Relaxed point defects in CdZn3Te4 (P-43m)

Each is one defect in a periodic cell, named by the atoms that it adds and removes. Nearby atoms may have rearranged, and its site needn't be the most stable one. Unless it was free, the lattice is the bulk crystal's, which may come from another functional.

La in place of one Zn atom (Cd6LaTe24Zn17, atomic moments summing to 0.5 μB), loosely relaxed in r2SCAN+rVV10:
48
Lattice="-6.1919 -6.1919 6.1919 -6.1919 6.1919 6.1919 -6.1919 0 -12.3838" pbc="T T T"
Te -10.761 -1.731 -7.77
Te -7.952 1.356 -7.715
Cd -6.125 -0.09 -6.2
Cd -12.237 -6.113 -6.093
Zn -9.478 2.83 -6.104
Zn -9.345 -3.199 -6.036
Te -7.768 -1.629 -4.571
Te -13.935 4.58 -4.61
Te -10.913 -4.427 -4.388
Te -10.872 1.489 -4.433
Zn -3.065 -0.06 -3.151
Zn -9.163 0.001 -3.055
Zn -6.193 -3.059 -3.037
Zn -12.407 3.128 -3.031
La -13.657 -1.779 -1.973
Te -10.691 4.589 -1.675
Te -4.55 -1.588 -1.602
Te -7.716 1.649 -1.639
Te -10.563 -1.545 -1.477
Te -13.965 1.646 -1.519
Zn -9.206 3.132 -0.06
Zn -9.171 -3.168 0.033
Cd -6.19 -0.014 -0.008
Cd -12.118 0.198 0.133
Te -13.988 -1.622 1.458
Te -10.736 -4.627 1.57
Te -7.764 -1.614 1.625
Te -4.557 1.56 1.577
Te -7.721 4.585 1.561
Te -10.625 1.761 1.722
Zn -15.509 0.063 2.932
Zn -12.383 -3.105 2.962
Zn -6.168 3.046 3.034
Zn -6.224 -3.111 3.127
Zn -3.173 -0.152 3.056
Zn -9.221 -0.006 3.111
Te -10.808 -1.631 4.445
Te -7.746 -4.719 4.528
Te -13.954 1.551 4.539
Te -7.748 1.616 4.573
Te -4.618 4.507 4.61
Zn -9.392 -3.266 5.943
Cd -12.309 -0.021 6.136
Cd -6.141 -0.038 6.13
Zn -9.226 3.121 6.16
Te -8.038 -1.597 7.392
Te -10.815 1.701 7.732
Zn -9.356 0.093 9.1

La in place of one Zn atom (Cd6LaTe24Zn17, charge +1), relaxed in HSE06:
48
Lattice="-6.1919 -6.1919 6.1919 -6.1919 6.1919 6.1919 -6.1919 0 -12.3838" pbc="T T T"
Te -10.755 -1.752 -7.786
Te -8.016 1.276 -7.627
Cd -6.075 -0.122 -6.165
Cd -12.249 -6.121 -6.078
Zn -9.367 -3.254 -6.067
Zn -9.447 2.898 -6.078
Te -7.769 -1.676 -4.612
Te -13.932 4.553 -4.607
Te -10.869 1.505 -4.464
Te -10.972 -4.395 -4.363
Zn -9.12 0.03 -3.137
Zn -3.072 -0.034 -3.125
Zn -6.205 -3.066 -3.026
Zn -12.453 3.058 -3.023
La -13.417 -2.057 -2.059
Te -7.798 -4.639 -1.656
Te -7.711 1.662 -1.653
Te -10.728 4.55 -1.692
Te -16.89 -1.602 -1.614
Te -4.56 -1.585 -1.603
Te -14.009 1.453 -1.579
Te -10.488 -1.473 -1.448
Zn -9.212 3.135 -0.057
Cd -6.187 0.002 -0.019
Zn -9.149 -3.176 0.071
Cd -12.131 0.157 0.152
Te -13.984 -1.599 1.439
Te -10.746 -4.61 1.579
Te -7.751 -1.592 1.63
Te -4.577 1.585 1.598
Te -7.74 4.603 1.574
Te -10.65 1.761 1.706
Zn -12.37 -3.065 2.974
Zn -3.196 -0.169 3.005
Zn -15.566 0.077 2.956
Zn -6.25 -3.12 3.139
Zn -9.213 0.023 3.101
Zn -6.153 3.115 3.058
Te -10.785 -1.602 4.467
Te -7.763 -4.687 4.59
Te -7.723 1.641 4.567
Zn -9.406 -3.22 6.015
Cd -12.347 -0.027 6.118
Cd -6.094 -0.006 6.078
Zn -9.234 3.12 6.148
Te -8.028 -1.477 7.463
Te -10.866 1.717 7.698
Zn -9.433 0.113 9.072

La in place of one Zn atom (Cd6LaTe24Zn17, atomic moments summing to 0.5 μB), relaxed in HSE06:
48
Lattice="-6.1919 -6.1919 6.1919 -6.1919 6.1919 6.1919 -6.1919 0 -12.3838" pbc="T T T"
Te -10.753 -1.725 -7.769
Te -10.771 4.514 -7.779
Te -7.944 1.383 -7.711
Cd -6.131 -0.084 -6.206
Cd -12.227 -6.117 -6.096
Zn -9.481 2.826 -6.101
Zn -9.344 -3.213 -6.038
Te -7.769 -1.631 -4.575
Te -13.929 4.58 -4.606
Te -10.921 -4.428 -4.383
Te -10.885 1.482 -4.434
Zn -3.064 -0.061 -3.157
Zn -9.174 -0.004 -3.055
Zn -6.197 -3.059 -3.031
Zn -12.414 3.121 -3.022
La -13.652 -1.788 -1.973
Te -10.698 4.595 -1.677
Te -4.55 -1.587 -1.599
Te -7.718 1.646 -1.64
Te -10.585 -1.544 -1.477
Te -13.961 1.608 -1.517
Zn -9.213 3.136 -0.062
Zn -9.182 -3.168 0.029
Cd -6.186 -0.01 -0.007
Cd -12.115 0.192 0.139
Te -13.983 -1.622 1.434
Te -10.743 -4.632 1.563
Te -7.76 -1.614 1.621
Te -4.56 1.568 1.583
Te -7.719 4.584 1.557
Te -10.627 1.762 1.723
Zn -15.507 0.063 2.926
Zn -12.384 -3.097 2.955
Zn -6.163 3.059 3.046
Zn -6.224 -3.109 3.137
Zn -3.163 -0.136 3.059
Zn -9.219 -0.009 3.111
Te -7.744 -4.725 4.538
Te -10.809 -1.629 4.451
Te -13.959 1.549 4.542
Te -7.736 1.608 4.573
Zn -9.39 -3.263 5.952
Cd -12.31 -0.022 6.132
Cd -6.144 -0.042 6.133
Zn -9.216 3.121 6.156
Te -8.039 -1.596 7.413
Te -10.825 1.709 7.719
Zn -9.367 0.099 9.083

La in place of one Zn atom (Cd6LaTe24Zn17, charge -1), loosely relaxed in HSE06:
48
Lattice="-6.1919 -6.1919 6.1919 -6.1919 6.1919 6.1919 -6.1919 0 -12.3838" pbc="T T T"
Te -10.736 -1.717 -7.779
Te -7.886 1.503 -7.795
Te -10.865 4.313 -7.649
Cd -6.183 -0.052 -6.259
Cd -12.35 -0.107 -6.195
Zn -9.5 2.694 -6.082
Zn -9.318 -3.198 -6.043
Te -7.778 -1.583 -4.564
Te -13.929 4.589 -4.594
Te -10.903 -4.448 -4.425
Te -10.891 1.416 -4.368
Zn -3.053 -0.057 -3.209
Zn -6.194 -3.036 -3.056
Zn -9.214 -0.063 -2.967
Zn -12.365 3.158 -3.019
La -13.909 -1.527 -1.939
Te -7.763 -4.616 -1.666
Te -10.661 4.646 -1.675
Te -4.535 -1.555 -1.635
Te -7.73 1.628 -1.628
Te -10.721 -1.636 -1.534
Te -13.734 1.741 -1.32
Zn -9.214 3.142 -0.065
Zn -9.231 -3.152 -0.012
Cd -6.177 -0.023 -0.004
Cd -18.403 0.041 0.068
Cd -12.013 0.133 0.214
Te -13.992 -1.635 1.441
Te -10.754 -4.641 1.536
Te -7.69 4.571 1.542
Te -7.8 -1.608 1.595
Te -4.547 1.548 1.569
Te -10.576 1.775 1.771
Zn -12.399 -3.118 2.944
Zn -15.473 0.082 2.899
Zn -6.186 2.997 3.043
Zn -6.22 -3.078 3.102
Zn -3.126 -0.104 3.092
Zn -9.224 -0.034 3.151
Te -7.71 -4.75 4.48
Te -10.812 -1.679 4.453
Te -7.733 1.558 4.599
Zn -9.331 -3.311 5.934
Cd -12.298 -0.021 6.104
Zn -9.189 3.157 6.113
Te -8.011 -1.702 7.4
Te -10.873 1.808 7.603
Zn -9.446 0.243 9.109

La in place of one Zn atom (Cd6LaTe24Zn17, charge -3), relaxed in HSE06:
48
Lattice="-6.1919 -6.1919 6.1919 -6.1919 6.1919 6.1919 -6.1919 0 -12.3838" pbc="T T T"
Te -7.479 1.421 -8.521
Te -10.765 -1.649 -7.772
Te -11.121 3.445 -7.09
Cd -6.382 0.15 -6.376
Zn -9.22 -3.208 -6.15
Zn -8.812 2.205 -5.65
Te -10.887 -4.603 -4.782
Te -7.81 -1.524 -4.611
Te -4.643 1.555 -4.614
Te -10.965 1.262 -4.276
Zn -12.332 3.262 -3.202
Zn -6.203 -2.975 -3.108
Zn -3.024 0.082 -3.111
Zn -9.405 -0.239 -2.889
Te -4.524 -1.537 -1.661
Te -7.855 1.594 -1.675
Te -7.799 -4.471 -1.6
Te -13.794 1.726 -1.622
Te -10.69 4.709 -1.647
Te -10.947 -1.815 -1.522
La -14.391 -1.834 -1.385
Cd -17.343 0.085 -0.973
Cd -6.215 0.003 -0.08
Zn -9.167 3.254 -0.074
Cd -12.029 0.256 0.022
Zn -9.335 -3.089 0.076
Te -7.845 -1.552 1.594
Te -4.605 1.507 1.562
Te -7.665 4.653 1.609
Te -13.758 -1.205 1.728
Te -10.601 1.834 1.684
Zn -12.452 -3.08 2.998
Zn -3.07 -0.223 2.966
Zn -15.549 0.247 2.998
Zn -6.265 -3.044 3.125
Zn -9.403 -0.073 3.109
Zn -6.196 2.973 3.101
Te -7.88 1.44 4.545
Te -7.628 -4.703 4.645
Te -10.807 -1.73 4.581
Cd -12.299 0.063 6.109
Zn -9.104 3.178 6.101
Zn -9.24 -3.209 6.197
Cd -6.278 -0.118 6.246
Te -10.856 1.91 7.591
Te -7.625 4.697 7.56
Te -8.149 -1.48 7.82
Zn -9.659 0.335 9.275

La in place of one Zn atom (Cd6LaTe24Zn17, charge -2, atomic moments summing to 0.5 μB), relaxed in HSE06:
48
Lattice="-6.1919 -6.1919 6.1919 -6.1919 6.1919 6.1919 -6.1919 0 -12.3838" pbc="T T T"
Zn -9.262 -0.029 -9.25
Te -7.713 1.668 -8.004
Te -10.802 -1.618 -7.742
Zn -9.15 -3.214 -6.437
Zn -9.211 3.098 -6.383
Cd -6.364 -0.075 -6.301
Cd -12.776 -5.519 -5.477
Te -4.538 1.446 -4.709
Te -10.687 1.507 -4.69
Te -7.902 -1.675 -4.56
Te -13.994 4.513 -4.567
La -11.541 -2.985 -3.745
Zn -3.052 -0.09 -3.167
Zn -12.239 3.039 -3.22
Zn -6.196 -3.094 -3.063
Zn -9.256 0.052 -2.994
Zn -10.443 -5.199 -2.2
Te -13.838 1.504 -1.801
Te -7.739 -4.614 -1.61
Te -4.564 -1.608 -1.61
Te -7.694 1.625 -1.61
Te -10.78 4.509 -1.616
Te -10.581 -1.391 -1.242
Cd -6.203 -0.05 0.017
Zn -9.302 3.047 -0.026
Zn -9.119 -3.156 0.059
Cd -12.602 -0.037 0.188
Te -16.195 0.942 1.082
Te -10.813 1.609 1.616
Te -4.541 1.552 1.557
Te -7.744 4.49 1.572
Te -14.076 -1.789 1.67
Te -7.752 -1.601 1.708
Zn -12.318 -3.207 2.884
Zn -6.155 -3.126 3.127
Zn -9.32 0.011 3.105
Zn -6.042 3.097 3.09
Te -7.796 -4.651 4.517
Te -10.849 -1.642 4.472
Te -7.776 1.616 4.529
Te -4.777 4.642 4.737
Zn -9.357 -3.137 6.019
Cd -12.366 -0.031 6.181
Cd -6.326 -0.012 6.236
Zn -9.27 3.067 6.167
Te -8.04 -1.612 7.72
Te -10.769 1.595 7.8
Zn -9.439 -0.089 9.39

One interstitial Cu atom (Cd6CuTe24Zn18), relaxed in r2SCAN+rVV10 with the lattice free:
49
Lattice="-6.2528 -6.2246 -0.0191 -6.2181 6.1898 -0.003 0.0191 18.5975 -18.5643" pbc="T T T"
Te -4.596 13.943 -17.051
Te -7.895 16.955 -17.066
Te -1.619 16.948 -16.973
Te -4.575 20.151 -16.944
Zn -6.272 15.427 -15.671
Zn -9.341 18.551 -15.519
Zn -6.21 21.659 -15.5
Zn -3.108 18.525 -15.442
Te -4.613 10.744 -14.027
Te -7.806 14.007 -14.007
Te -1.623 13.978 -14.022
Te -4.727 16.868 -14.038
Cu -8.785 11.736 -13.027
Zn -3.106 9.303 -12.392
Cd -6.118 12.399 -12.376
Zn -3.096 15.468 -12.411
Cd -6.237 18.571 -12.397
Te -4.583 7.737 -10.837
Te -7.804 10.746 -10.764
Te -1.615 10.773 -10.771
Te -4.568 14.021 -10.756
Zn -6.249 3.078 -9.287
Zn -9.334 6.162 -9.292
Zn -6.13 9.2 -9.269
Zn -9.326 12.366 -9.281
Te -4.613 4.563 -7.816
Te -7.832 7.776 -7.822
Te -1.609 7.789 -7.808
Te -4.584 10.767 -7.809
Cd -6.218 6.177 -6.192
Zn -9.33 9.265 -6.209
Zn -3.096 9.28 -6.19
Cd -6.217 12.363 -6.196
Te -4.615 1.565 -4.63
Te -7.849 4.548 -4.622
Te -1.617 4.559 -4.596
Te -4.594 7.783 -4.591
Zn -6.236 3.054 -3.149
Zn -9.344 6.153 -3.131
Zn -3.106 6.166 -3.1
Zn -6.217 9.266 -3.104
Te -7.838 1.559 -1.657
Te -4.633 4.541 -1.654
Te -4.625 -1.648 -1.645
Te -1.631 1.573 -1.638
Zn -9.33 3.056 -0.062
Cd -6.217 -0.026 -0.026
Zn -3.15 3.05 -0.05
Cd -6.242 6.145 -0.035

One interstitial Na atom (Cd8NaTe32Zn24), relaxed in r2SCAN+rVV10 with the lattice free:
65
Lattice="12.4378 0.0174 -0.0174 0.0175 12.4378 -0.0175 12.4378 12.4378 12.4029" pbc="T T T"
Te 10.783 4.66 1.534
Te 4.68 10.762 1.534
Te 1.635 1.614 1.563
Te 4.625 4.604 1.59
Te 1.634 7.837 1.595
Te 7.854 7.833 1.583
Te 10.843 10.822 1.577
Te 7.875 14.052 1.578
Zn 12.369 3.22 2.974
Zn 3.241 12.348 2.974
Zn 6.253 3.126 3.068
Zn 3.146 6.233 3.068
Zn 9.325 6.242 3.1
Zn 6.262 9.304 3.1
Zn 12.447 9.333 3.07
Zn 9.353 12.426 3.07
Te 14.072 4.648 4.562
Te 4.619 7.837 4.58
Te 10.845 7.839 4.573
Te 7.859 10.824 4.573
Te 14.069 10.844 4.566
Te 10.864 14.048 4.566
Na 14.005 13.984 4.63
Te 4.668 14.052 4.562
Te 7.875 17.036 4.562
Cd 6.237 6.217 6.175
Zn 9.306 9.285 6.176
Zn 15.565 9.333 6.188
Cd 6.242 12.406 6.208
Zn 9.353 15.544 6.188
Zn 15.679 15.658 6.248
Cd 12.444 18.659 6.19
Cd 12.314 12.294 6.32
Te 14.062 7.839 7.79
Te 17.057 10.822 7.792
Te 7.859 14.041 7.79
Te 14.069 14.048 7.77
Te 10.843 17.037 7.792
Te 17.118 17.097 7.835
Te 7.85 20.25 7.794
Te 10.752 10.731 7.883
Zn 15.565 12.426 9.281
Zn 21.744 12.455 9.311
Zn 12.447 15.544 9.281
Zn 18.7 15.531 9.292
Zn 9.346 18.644 9.289
Zn 15.552 18.68 9.292
Zn 12.476 21.723 9.311
Zn 18.682 21.763 9.271
Te 14.062 10.824 10.775
Te 10.845 14.041 10.775
Te 17.057 14.052 10.76
Te 14.072 17.036 10.76
Te 20.292 17.049 10.763
Te 10.841 20.25 10.784
Te 17.069 20.271 10.763
Te 20.288 23.258 10.767
Cd 18.675 12.456 12.38
Zn 21.763 15.531 12.355
Zn 15.584 15.563 12.364
Cd 12.477 18.655 12.38
Cd 18.676 18.656 12.379
Zn 15.552 21.742 12.355
Zn 21.784 21.763 12.373
Cd 12.444 24.844 12.375

One interstitial Mg atom (Cd8MgTe32Zn24), relaxed in r2SCAN+rVV10 with the lattice free:
65
Lattice="0 12.451 0 0 0 12.451 12.4823 12.451 12.451" pbc="T T T"
Te 1.582 7.86 1.641
Te 1.624 14.059 1.637
Zn 0.001 3.091 3.131
Zn 3.134 6.221 3.209
Te 1.624 4.586 4.615
Te 1.642 10.838 4.619
Te 4.626 14.055 4.619
Cd 0.034 6.221 6.227
Cd 6.235 6.221 6.227
Zn 3.134 9.334 6.227
Cd 0.007 12.446 6.227
Zn 3.134 15.559 6.227
Te 1.624 7.856 7.839
Te 4.626 10.838 7.835
Te 1.642 14.055 7.835
Te 4.645 17.037 7.839
Zn 3.134 6.221 9.245
Zn 6.371 9.442 9.231
Zn 0.001 9.351 9.323
Zn 3.134 12.446 9.34
Zn 6.267 15.542 9.323
Te 1.582 4.581 10.813
Te 4.687 7.86 10.813
Te 1.624 10.834 10.818
Te 4.645 14.059 10.818
Te 7.896 17.029 10.81
Te 7.884 10.853 10.852
Te 10.867 14.04 10.852
Mg 3.134 6.221 12.453
Zn 3.134 9.428 12.453
Cd 0.034 12.446 12.453
Cd 6.235 12.446 12.453
Zn 3.134 15.465 12.453
Zn 9.376 15.55 12.453
Cd 6.406 18.672 12.453
Cd 12.345 18.672 12.453
Zn 9.376 21.793 12.453
Te 4.645 10.834 14.088
Te 10.867 10.853 14.053
Te 7.884 14.04 14.053
Te 4.687 17.032 14.092
Te 10.855 17.029 14.096
Te 7.896 20.315 14.096
Zn 6.267 9.351 15.582
Zn 3.134 12.446 15.565
Zn 9.376 12.446 15.572
Zn 9.376 18.672 15.574
Zn 6.371 15.451 15.674
Zn 12.38 21.893 15.674
Te 4.645 7.856 17.066
Te 7.88 10.836 17.067
Te 10.871 14.057 17.067
Te 7.884 17.071 17.085
Te 10.867 20.273 17.085
Cd 6.262 12.446 18.678
Zn 9.376 15.552 18.678
Zn 9.376 21.792 18.678
Te 7.88 14.057 20.289
Te 10.867 17.071 20.272
Te 7.884 20.273 20.272
Te 10.871 23.287 20.289
Zn 12.38 15.451 21.682
Zn 9.376 12.446 21.784
Zn 9.376 18.672 21.782
Te 10.855 20.315 23.26

One interstitial Co atom (Cd8CoTe32Zn24, net moment 1 μB), relaxed in r2SCAN+rVV10 with the lattice free:
65
Lattice="12.395 -0.0261 0.0262 -0.0262 12.395 -0.0262 12.395 12.3427 12.395" pbc="T T T"
Zn 3.063 3.106 0.035
Zn 9.259 3.101 0.021
Zn 3.042 9.305 -0.006
Te 4.707 4.572 1.606
Te 10.77 4.563 1.614
Te 7.776 7.778 1.595
Te 13.975 7.768 1.614
Te 4.578 10.744 1.597
Te 10.759 10.761 1.595
Te 13.966 13.831 1.606
Te 7.793 13.96 1.597
Co 14.716 3.822 2.355
Zn 12.422 3.08 3.098
Zn 15.458 6.116 3.098
Zn 9.259 6.157 3.076
Zn 6.171 9.251 3.094
Zn 12.381 9.278 3.076
Zn 15.487 12.297 3.126
Zn 9.287 12.366 3.094
Zn 6.215 15.446 3.1
Te 10.726 7.812 4.542
Te 16.946 7.726 4.585
Te 13.983 10.718 4.612
Te 7.775 10.763 4.574
Te 10.786 13.987 4.559
Te 16.94 13.967 4.58
Te 7.793 16.949 4.586
Te 13.966 16.94 4.716
Cd 18.565 6.14 6.205
Cd 12.289 6.248 6.19
Zn 15.481 9.224 6.206
Zn 9.257 9.281 6.194
Cd 12.371 12.367 6.179
Cd 18.552 12.355 6.191
Zn 15.487 15.42 6.249
Zn 9.287 15.452 6.18
Te 20.183 7.742 7.822
Te 13.981 7.752 7.811
Te 10.769 10.75 7.796
Te 16.961 10.737 7.809
Te 13.983 13.934 7.828
Te 20.17 13.946 7.809
Te 16.973 16.923 7.828
Te 10.759 16.951 7.785
Zn 12.381 9.256 9.29
Zn 18.581 9.255 9.291
Zn 15.481 12.34 9.322
Zn 21.652 12.326 9.291
Zn 18.566 15.426 9.322
Zn 12.381 15.47 9.268
Zn 15.437 18.525 9.268
Zn 21.65 18.526 9.29
Te 16.903 20.18 10.734
Te 13.981 10.735 10.794
Te 20.183 10.724 10.804
Te 16.946 13.961 10.82
Te 23.121 13.978 10.761
Te 13.975 16.932 10.778
Te 20.171 16.925 10.794
Te 23.136 20.14 10.775
Cd 24.684 12.33 12.324
Cd 18.551 18.617 12.298
Cd 18.565 12.341 12.406
Cd 24.745 18.531 12.384
Zn 21.65 21.625 12.389

One interstitial C atom (CCd8Te32Zn24), relaxed in r2SCAN+rVV10 with the lattice free:
65
Lattice="12.2911 0.0302 -0.0152 0.0302 12.2911 -0.0151 12.306 12.3059 12.5689" pbc="T T T"
Zn 9.312 3.133 0.012
Zn 3.131 9.314 0.012
Te 1.572 1.574 1.501
Te 7.839 1.553 1.521
Te 4.627 4.63 1.53
Te 1.551 7.841 1.521
Te 7.791 7.793 1.612
Te 10.714 10.716 1.617
Te 10.727 4.61 1.68
Te 4.608 10.729 1.68
Zn 6.329 3.117 2.927
Zn 3.115 6.331 2.927
Zn 15.299 12.334 3.044
Zn 12.332 15.301 3.044
Zn 12.295 9.252 3.149
Zn 9.25 12.297 3.149
Zn 9.233 6.23 3.174
Zn 6.227 9.235 3.174
Te 14.098 4.524 4.342
Te 4.521 14.1 4.342
Te 7.743 4.571 4.622
Te 4.569 7.745 4.622
Te 13.922 10.738 4.629
Te 10.736 13.924 4.629
Te 10.779 7.735 4.697
Te 7.733 10.781 4.697
C 15.911 15.913 5.231
Cd 17.515 17.517 5.565
Cd 18.309 12.516 6.184
Cd 12.514 18.311 6.184
Zn 15.41 9.249 6.267
Cd 12.303 12.305 6.256
Zn 9.247 15.412 6.267
Zn 9.155 9.157 6.358
Zn 15.459 15.461 7.082
Te 7.562 7.564 7.668
Te 13.931 7.743 7.878
Te 10.7 10.702 7.883
Te 16.881 10.776 7.855
Te 7.741 13.933 7.878
Te 10.774 16.883 7.855
Te 13.815 13.817 8.083
Te 17.065 17.067 8.33
Zn 18.564 9.2 9.247
Zn 9.198 18.566 9.247
Zn 12.3 9.216 9.372
Zn 9.214 12.302 9.372
Zn 15.428 12.264 9.484
Zn 12.262 15.43 9.484
Zn 18.613 15.379 9.593
Zn 15.377 18.615 9.593
Te 20.057 10.706 10.856
Te 22.969 13.931 10.895
Te 20.223 16.94 10.941
Te 10.704 20.059 10.856
Te 16.938 20.225 10.941
Te 13.93 22.971 10.895
Te 16.898 13.897 10.961
Te 13.895 16.9 10.961
Cd 12.249 12.251 12.495
Zn 15.423 15.425 12.543
Cd 18.529 18.531 12.464
Cd 24.535 18.505 12.527
Zn 21.562 21.564 12.513
Cd 18.503 24.537 12.527

One interstitial S atom (Cd8STe32Zn24), relaxed in r2SCAN+rVV10 with the lattice free:
65
Lattice="0.0381 12.459 -0.0228 -0.0503 -0.0228 12.3606 12.4606 12.4742 12.2875" pbc="T T T"
Cd 0.036 0.049 0.089
Zn 0.282 3.28 2.898
Zn 0.038 9.36 3.073
Te 1.729 10.798 4.523
Te 1.707 4.708 4.55
Zn 3.169 15.588 6.108
Cd 0.024 6.243 6.164
Zn 3.164 9.316 6.151
Cd 0.153 12.324 6.231
Cd 6.231 12.456 6.157
Cd 6.283 18.705 6.154
Te 4.66 17.076 7.734
Te 7.907 20.317 7.746
Te 1.611 1.651 7.753
Te 1.64 7.856 7.768
Te 4.618 10.841 7.766
Te 7.859 14.088 7.756
Zn 3.13 6.243 9.232
Zn 6.252 9.362 9.248
Zn 3.097 12.454 9.229
Zn 6.268 15.592 9.22
Zn 9.4 18.727 9.245
Zn -0.004 3.1 9.28
Zn 0.016 9.284 9.314
Te 4.69 14.049 10.641
Te 1.632 4.627 10.712
Te 4.627 7.856 10.716
Te 1.6 10.856 10.744
Te 7.893 10.857 10.704
Te 7.908 17.068 10.694
Te 10.904 20.314 10.73
Zn 3.292 15.629 12.183
Zn 3.109 9.347 12.304
Cd 6.245 12.441 12.31
Zn 9.4 15.56 12.296
Cd 6.299 18.703 12.281
Zn 9.43 21.851 12.314
Cd -0.001 6.171 12.378
Te 1.859 14.114 13.748
Te 1.603 7.857 13.918
Te 4.626 10.814 13.906
Te 7.849 14.09 13.898
Te 4.67 17.11 13.89
Te 10.872 17.074 13.911
Te 7.908 20.321 13.874
Te 10.827 10.913 13.957
Zn 3.112 6.258 15.392
Zn 6.156 9.238 15.375
Zn 9.079 12.31 15.406
Zn 3.135 12.455 15.381
Zn 6.233 15.578 15.389
Zn 9.39 18.728 15.379
S 12.195 13.766 16.063
Te 7.838 17.134 16.843
Te 4.59 7.801 16.909
Te 7.685 10.687 16.928
Te 4.624 14.074 16.88
Te 10.877 20.339 16.855
Te 10.19 13.651 17.407
Zn 9.361 21.779 18.493
Zn 9.211 15.772 18.6
Te 10.866 17.125 20.098
Te 10.886 23.231 20.108
Zn 9.353 12.437 21.568
Te 10.848 14.066 23.047
